Relaxed point defects in LiAlO2 (R-3m)

Each is one defect in a periodic cell, named by the atoms that it adds and removes. Nearby atoms may have rearranged, and its site needn't be the most stable one. Unless it was free, the lattice is the bulk crystal's, which may come from another functional.

One Al vacancy (Al31Li32O64, net moment 3 μB), relaxed in r2SCAN:
127
Lattice="11.1866 0 0 -16.78 9.6879 0 5.5933 -3.2293 9.4406" pbc="T T T"
Li 0 0 0.01
Li 2.8 0.01 0.001
Li 8.387 0.01 0.001
Li -1.409 2.42 0.001
Li 1.409 2.42 0.001
Li -8.452 4.88 0.03
Li -2.735 4.88 0.03
Li -6.984 7.258 0.001
Li -4.202 7.258 0.001
Li -11.187 9.617 0.03
O 4.196 0.802 1.34
O 6.991 0.802 1.34
O -5.593 3.229 1.326
O -2.792 3.232 1.34
O 0 3.231 1.347
O 2.792 3.232 1.34
O -9.792 5.653 1.343
O -6.996 5.653 1.34
O -4.19 5.653 1.34
O -1.395 5.653 1.343
O -13.982 8.072 1.347
O -11.187 8.069 1.343
O -8.392 8.072 1.347
O -1.396 0.806 1.354
O 1.396 0.806 1.354
O -5.593 8.076 1.354
Al 5.593 1.615 2.347
Al -6.992 4.037 2.347
Al -4.195 4.037 2.347
Al 1.398 -0.807 2.373
Al 4.194 -0.806 2.36
Al 6.992 -0.806 2.36
Al 9.788 -0.807 2.373
Al -2.797 1.615 2.36
Al 0 1.615 2.373
Al 2.797 1.615 2.36
Al -1.399 4.035 2.36
Al 1.399 4.035 2.36
Al -11.187 6.459 2.36
Al -8.388 6.459 2.36
Al -5.593 6.459 2.36
Al -2.798 6.459 2.36
O 0 0 3.394
O 2.801 -0.003 3.38
O 5.593 -0.002 3.373
O 8.386 -0.003 3.38
O -4.197 2.423 3.366
O -1.398 2.427 3.38
O 1.398 2.427 3.38
O 4.197 2.423 3.366
O -8.392 4.845 3.373
O -5.593 4.841 3.366
O -2.795 4.845 3.373
O 0 4.848 3.378
O -12.582 7.264 3.378
O -9.792 7.264 3.378
O -6.996 7.264 3.38
O -4.19 7.264 3.38
Li 5.593 -1.613 4.726
Li 4.184 0.81 4.719
Li 7.002 0.81 4.719
Li -5.593 3.229 4.71
Li -2.793 3.219 4.719
Li 2.793 3.219 4.719
Li 0 3.301 4.69
Li -9.786 5.65 4.726
Li -6.984 5.659 4.719
Li -4.202 5.659 4.719
Li -1.4 5.65 4.726
Li -13.922 8.038 4.69
Li -8.452 8.038 4.69
Li 11.187 -1.557 4.799
Li -1.349 0.779 4.799
Li 1.349 0.779 4.799
O 1.491 -0.861 6.037
O 9.696 -0.861 6.037
O 0 1.721 6.037
O 4.2 -0.812 6.064
O 6.987 -0.812 6.064
O -2.799 1.616 6.054
O 2.799 1.616 6.054
O 5.593 1.613 6.06
O -6.993 4.037 6.06
O -4.194 4.037 6.06
O -1.397 4.043 6.064
O 1.397 4.043 6.064
O -11.187 6.459 6.07
O -8.396 6.457 6.064
O -5.593 6.456 6.054
O -2.791 6.457 6.064
Al 4.194 -2.421 7.09
Al 6.993 -2.421 7.09
Al 9.797 -2.407 7.08
Al 12.577 -2.407 7.08
Al 2.78 0 7.08
Al 5.593 0 7.08
Al 8.407 0 7.08
Al -4.194 2.421 7.071
Al -1.39 2.407 7.08
Al 1.39 2.407 7.08
Al 4.194 2.421 7.071
Al -8.39 4.844 7.08
Al -5.593 4.845 7.071
Al -2.797 4.844 7.08
Al 0 4.842 7.09
O 11.187 -1.721 8.124
O 2.799 -1.616 8.107
O 5.593 -1.613 8.101
O 8.388 -1.616 8.107
O 4.2 0.812 8.097
O 6.987 0.812 8.097
O -1.491 0.861 8.124
O 1.491 0.861 8.124
O -5.593 3.229 8.091
O -2.803 3.231 8.097
O 0 3.232 8.107
O 2.803 3.231 8.097
O -6.99 5.645 8.097
O -4.196 5.645 8.097
O -9.787 5.65 8.101
O -1.4 5.65 8.101
Li 1.349 -0.779 9.362
Li 9.838 -0.779 9.362
Li 0 1.557 9.362
Li 5.593 1.613 9.435
Li -6.994 4.038 9.435
Li -4.193 4.038 9.435
